Relaxed structures: amorphous Co83B11Mo6

A learned potential made each cell by melting and quenching, and DFT then relaxed it at 0 K.

A cell of the glass, with its volume free (11 B, 83 Co and 6 Mo atoms), relaxed in r2SCAN:
100
Lattice="10.1962 0 0 0 10.1962 0 0 0 10.1962" pbc="T T T"
Co 6.784 6.441 0.1
Co 6.231 4.201 0.323
Co 7.703 8.772 0.359
B 4.568 5.739 0.605
Co 1.967 2.744 0.685
Co 9.322 0.482 0.773
Co 5.458 2.018 0.849
Co 8.126 2.599 0.857
Co 9.127 6.802 0.853
Co 1.814 0.244 1.132
Co 0.173 4.428 1.108
B 2.609 8.515 1.14
Co 0.379 8.7 1.051
Co 4.178 9.932 1.493
B 3.466 1.74 1.569
Co 4.172 3.841 1.686
Co 7.971 4.898 1.709
Co 6.808 0.344 1.848
Mo 1.427 6.55 1.775
B 2.168 4.421 1.891
Co 4.024 7.317 1.903
Co 6.172 8.097 1.907
Co 0.253 2.15 2.041
B 7.543 6.752 2.243
Co 5.68 5.596 2.33
Co 8.572 8.686 2.568
Co 6.527 3.135 2.717
B 0.254 7.948 3.032
Co 8.487 1.36 3.109
Co 2.229 1.072 3.161
Co 4.576 1.706 3.191
Co 8.928 3.608 3.232
Co 0.136 10.173 3.218
Co 2.63 3.229 3.425
Co 3.16 5.574 3.392
Co 9.234 6.308 3.367
Mo 2.401 8.599 3.417
Co 0.782 4.543 3.452
B 6.451 1.287 3.727
Mo 5.278 9.391 3.678
Co 7.213 5.131 4.134
Co 4.994 6.932 4.182
Co 7.286 7.565 4.218
B 3.497 0.316 4.455
Co 0.476 2.37 4.527
Mo 4.851 3.923 4.476
Co 1.05 6.537 4.578
Co 7.55 9.956 4.576
Co 9.825 8.488 4.882
Co 7.509 2.628 4.972
Co 1.484 0.158 5.267
Co 5.308 0.967 5.44
Co 9.425 4.586 5.384
Co 1.827 4.367 5.63
Co 3.788 8.936 5.633
Co 9.221 0.909 5.675
Mo 3.152 2.174 5.676
Co 3.273 6.31 5.656
Co 6.1 8.475 6.021
B 7.377 4.431 6.06
Co 5.599 5.799 6.195
Co 7.987 6.383 6.174
Co 1.755 8.085 6.179
Co 8.374 8.724 6.634
Co 5.931 3.132 6.69
Co 7.028 0.818 6.888
Co 0.03 6.68 6.921
Co 0.667 1.951 6.972
Co 3.933 4.251 7.079
Co 0.238 9.658 7.097
Co 8.498 2.986 7.231
Co 2.623 0.23 7.435
Co 0.255 4.321 7.502
Co 3.797 7.577 7.639
Co 4.904 9.599 7.648
Co 4.61 1.67 7.775
Co 2.222 5.719 7.816
Co 6.282 7.225 7.959
Co 6.782 4.813 8.083
Co 2.291 2.965 8.304
Co 8.888 0.804 8.383
Co 1.524 8.202 8.442
Co 8.443 6.926 8.542
Co 7.134 9.321 8.463
Co 4.685 5.754 8.812
Co 6.871 2.322 8.906
Co 9.611 8.768 9.118
Co 1.076 0.514 9.17
Co 4.48 3.441 9.299
B 0.929 4.218 9.399
Co 0.541 6.264 9.442
Co 10.071 2.502 9.503
Mo 8.708 4.608 9.472
Co 3.231 9.313 9.495
Co 5.549 0.199 9.727
Co 3.403 1.338 9.738
Co 2.949 7.037 9.906
Co 5.16 8.057 9.94
B 7.508 0.732 10.061
Co 2.665 4.843 10.139

A cell of the glass, with its volume free (11 B, 83 Co and 6 Mo atoms), relaxed in r2SCAN:
100
Lattice="10.1978 0 0 0 10.1978 0 0 0 10.1978" pbc="T T T"
Co 0.833 2.743 0.126
Co 2.668 9.504 0.238
Co 8.257 2.693 0.259
Co 3.135 1.605 0.355
Co 10.196 8.709 0.407
Co 3.562 3.756 0.54
Co 5.466 2.296 0.672
Mo 5.031 9.887 0.7
Co 3.81 6.103 0.894
Co 1.112 0.626 1.279
Co 5.651 4.628 1.296
Co 7.949 5.408 1.276
Co 0.103 6.477 1.356
Mo 7.332 0.429 1.635
Co 5.891 7.386 1.639
Co 10.167 4.179 1.701
Co 8.217 7.906 1.688
B 2.112 6.79 1.844
Co 9.582 1.998 2.018
Co 3.712 8.144 2.186
Co 2.072 2.537 2.337
Co 2.243 4.834 2.269
Co 1.484 8.699 2.267
B 5.342 1.181 2.428
Co 9.543 9.729 2.428
Co 3.36 0.546 2.54
Co 7.012 2.736 2.528
Co 4.41 5.911 3.09
Mo 4.584 3.146 3.214
Co 5.452 9.298 3.262
Co 6.629 4.958 3.352
Co 8.605 6.391 3.38
Co 8.719 3.91 3.593
Co 0.493 5.374 3.742
Co 0.916 0.656 3.806
Co 8.57 1.358 3.919
Co 2.319 6.842 3.87
Co 7.819 9.189 3.85
Co 6.49 7.221 3.991
Co 0.108 7.93 3.992
Co 0.66 3.008 4.05
Co 2.66 9.356 4.25
Co 5.886 1.063 4.416
Co 2.768 4.4 4.541
Co 2.954 1.695 4.707
Co 4.327 7.739 4.778
Co 5.048 5.329 5.223
Mo 7.109 3.059 5.346
B 9.551 6.218 5.273
Co 7.663 5.531 5.591
Co 10.071 9.601 5.636
B 3.188 6.295 5.728
Co 7.84 0.337 5.836
Co 9.858 1.765 5.834
Co 4.673 3 5.805
Co 9.75 4.173 5.804
Co 8.318 7.883 5.79
Co 6.131 8.961 5.857
Co 1.279 5.787 5.968
B 6.164 6.877 5.951
B 0.157 7.551 6.087
Co 2.101 8.101 6.096
Co 3.958 9.898 6.144
Co 1.714 3.078 6.249
Co 1.738 0.571 6.675
Co 5.719 1.148 6.879
B 3.482 1.835 6.884
Co 3.384 4.633 6.969
Co 4.493 7.102 7.14
Co 5.981 4.972 7.368
Co 9.366 6.228 7.422
B 9.837 0.453 7.544
B 6.513 2.948 7.522
Co 8.296 3.973 7.558
Co 8.088 1.674 7.668
Co 6.988 7.265 7.717
Co 8.012 9.36 7.843
Co 0.899 4.619 7.942
Co 0.043 2.482 8.105
Co 2.357 6.52 8.06
Mo 0.312 8.512 8.076
Co 2.907 8.884 8.133
Co 5.464 9.227 8.131
Co 4.739 2.965 8.404
Co 3.919 0.72 8.582
Co 2.434 2.828 8.557
B 7.735 5.566 8.59
Co 1.368 0.597 9.014
Co 4.235 5.282 9.017
Co 6.484 1.016 9.193
B 0.397 6.477 9.248
Co 6.66 3.937 9.463
Co 9.394 4.717 9.636
Co 8.674 7.14 9.584
Co 4.391 7.776 9.622
Mo 9.105 0.48 9.747
Co 6.259 6.3 9.813
Co 6.986 8.718 9.924
Co 1.723 5.047 10.085
Co 1.966 7.438 10.141

A cell of the glass, with its volume free (11 B, 83 Co and 6 Mo atoms), relaxed in r2SCAN:
100
Lattice="10.213 0 0 0 10.213 0 0 0 10.213" pbc="T T T"
Co 6.063 2.104 0.271
Co 9.554 5.611 0.32
Co 7.297 10.152 0.253
Co 9.559 0.773 0.469
Co 9.838 3.324 0.629
Co 4.415 4.155 0.613
Co 3.297 6.238 0.825
Mo 2.77 0.339 0.915
Co 9.363 8.32 0.917
B 7.902 1.885 0.966
B 2.698 2.773 1.093
Co 5.134 0.017 1.292
Co 5.681 6.257 1.296
Co 1.908 8.139 1.6
Mo 7.029 3.922 1.81
Co 7.923 6.328 1.879
Mo 1.729 4.678 2.014
Co 4.207 8.232 2.02
Co 6.883 8.491 1.965
Co 1.038 1.821 2.078
Co 4.591 2.182 2.075
Co 8.976 2.324 2.539
Co 0.208 6.857 2.461
Co 0.652 9.777 2.461
Co 8.622 10.003 2.543
Co 6.763 1.148 2.565
Co 9.427 4.709 2.623
Mo 4.563 4.698 3.098
Co 2.772 2.734 3.226
Co 2.883 6.651 3.322
Co 2.934 0.088 3.396
Co 5.702 7.124 3.527
Co 5.203 9.734 3.607
B 10.17 1.075 3.745
Co 6.235 3.051 3.876
Co 0.464 3.146 4.016
Mo 8.374 6.979 4.117
Co 1.441 8.244 4.226
Co 7.256 9.24 4.368
B 1.251 0.091 4.492
Co 0.445 5.754 4.488
B 6.456 0.914 4.601
Co 4.448 1.577 4.642
Co 8.377 1.656 4.614
Co 8.406 4.056 4.615
Co 2.454 4.644 4.655
Co 9.531 9.503 4.749
B 4.336 6.129 4.812
Co 3.809 8.345 4.838
Co 6.423 5.283 5.081
Co 2.433 2.424 5.452
Co 4.505 3.854 5.657
Co 5.903 7.629 5.789
Co 0.29 1.287 5.911
Co 2.754 0.051 6.028
Co 6.457 2.4 5.997
Co 2.482 6.716 5.962
B 0.907 9.351 6.017
Co 0.343 3.88 6.149
Co 0.072 7.442 6.077
Co 8.695 5.602 6.312
Co 8.058 8.106 6.312
Mo 5.445 10.108 6.348
Co 7.948 0.381 6.442
Co 4.612 5.944 6.827
Co 8.614 2.867 6.897
Co 2.42 4.468 7.031
Co 4.345 2.011 7.218
Co 6.489 4.178 7.368
B 1.187 0.2 7.476
Co 9.637 9.446 7.487
Co 4.197 8.254 7.557
Co 1.98 2.239 7.707
Co 0.648 5.859 7.725
Co 6.895 6.548 7.69
Co 1.735 8.344 7.698
Co 6.639 1.388 8.107
Co 6.993 9.011 8.22
Co 9.951 1.437 8.285
Co 4.217 4.249 8.381
Co 2.916 0.162 8.468
Co 0.199 3.702 8.525
Co 2.855 6.34 8.481
Co 8.528 5.022 8.553
Co 9.34 7.389 8.561
B 8.284 0.436 8.66
B 5.603 2.942 8.804
Co 5.047 0.16 9.142
Co 5.049 6.337 9.185
Co 8.149 2.723 9.323
B 8.872 9.218 9.423
Co 3.723 2.216 9.604
Co 2.144 4.319 9.732
Co 6.539 4.64 9.716
Co 0.871 9.432 9.692
Co 3.206 8.366 9.775
Co 1.325 1.929 9.908
Co 1.134 6.901 10.002
Co 7.498 7.157 9.952
Co 5.503 8.346 10.136

A cell of the glass, with its volume free (11 B, 83 Co and 6 Mo atoms), relaxed in r2SCAN:
100
Lattice="10.2009 0 0 0 10.2009 0 0 0 10.2009" pbc="T T T"
Co 0.854 4.892 0.019
Co 3.993 8.994 0.103
Co 6.811 3.608 0.421
Co 9.675 2.744 0.504
Co 8.687 5.092 0.589
Co 6.648 6.213 0.576
Co 6.331 8.635 0.611
Co 8.761 9.515 0.657
Co 5.311 0.653 0.764
Co 2.843 0.873 0.909
Co 2.021 7.035 0.934
Co 0.573 0.524 1.042
Co 7.552 1.461 1.036
Co 4.427 6.935 1.062
Co 4.797 4.71 1.297
B 10.155 4.253 1.827
Co 3.411 2.836 1.901
Co 0.009 6.293 1.995
Co 8.059 7.656 1.962
Co 0.19 8.604 2.046
Co 1.058 2.5 2.204
B 6.611 4.534 2.235
Co 2.522 9.073 2.21
Co 5.665 2.659 2.318
Mo 2.13 4.905 2.297
Co 8.367 3.222 2.536
Co 4.921 8.799 2.541
Co 7.001 9.885 2.575
Co 9.139 0.817 2.652
Co 5.944 6.398 2.939
Co 8.134 5.576 2.994
Co 4.006 0.827 3.054
Co 3.621 6.714 3.312
B 8.718 9.1 3.461
Co 4.372 4.435 3.637
Co 1.485 7.284 3.746
Co 6.959 1.715 3.852
Mo 0.071 4.675 4.048
Co 9.411 7.291 3.996
Co 2.513 2.884 4.112
Co 0.178 1.877 4.238
Co 0.486 9.676 4.162
Co 6.555 4.1 4.283
B 4.981 7.81 4.334
Co 7.035 8.108 4.432
Co 3.264 9.088 4.445
Co 5.537 10.021 4.591
Co 4.773 2.255 4.861
Co 8.268 0.221 5.007
Co 8.524 3.071 5.04
Co 2.4 5.084 4.981
Co 2.28 0.909 5.181
Co 5.371 6.008 5.342
Mo 8.044 5.876 5.534
Co 3.02 7.107 5.734
Co 1.008 3.301 5.936
Co 0.642 6.429 5.937
Co 9.225 8.511 5.937
Co 1.483 8.746 6.133
Co 4.082 4.087 6.236
B 6.703 9.482 6.151
Co 6.473 1.377 6.293
Co 4.976 8.255 6.308
Co 4.088 0.311 6.476
Mo 0.169 0.832 6.626
Co 6.645 3.938 6.736
Co 9.394 4.498 6.897
Co 7.123 7.675 6.985
Co 8.456 2.233 7.12
B 5.944 5.99 7.273
B 2.16 0.115 7.401
Co 2.494 2.228 7.35
Co 8.015 10.073 7.535
Co 4.824 2.318 7.589
Co 3.822 6.049 7.594
Co 9.371 6.878 7.637
Co 1.775 4.692 7.667
Co 3.187 8.576 7.907
B 3.556 3.836 8.339
Mo 0.053 9.107 8.273
Mo 5.671 9.669 8.342
Co 0.305 3.005 8.401
Co 1.484 6.834 8.549
Co 7.572 5.786 8.57
Co 5.495 4.551 8.761
B 9.744 5.274 8.785
Co 3.563 0.713 8.902
Co 6.699 1.914 8.881
Co 8.31 3.625 8.895
Co 5.389 7.21 8.917
Co 1.24 1.027 9.134
Co 9.055 1.087 9.237
Co 7.854 8.152 9.155
B 3.31 7.244 9.431
B 7.277 0.056 9.683
Co 3.229 5.247 9.824
Co 2.25 3.024 9.868
Co 4.588 2.723 10.023
Co 9.816 7.182 10.057
Co 1.68 9.024 10.051
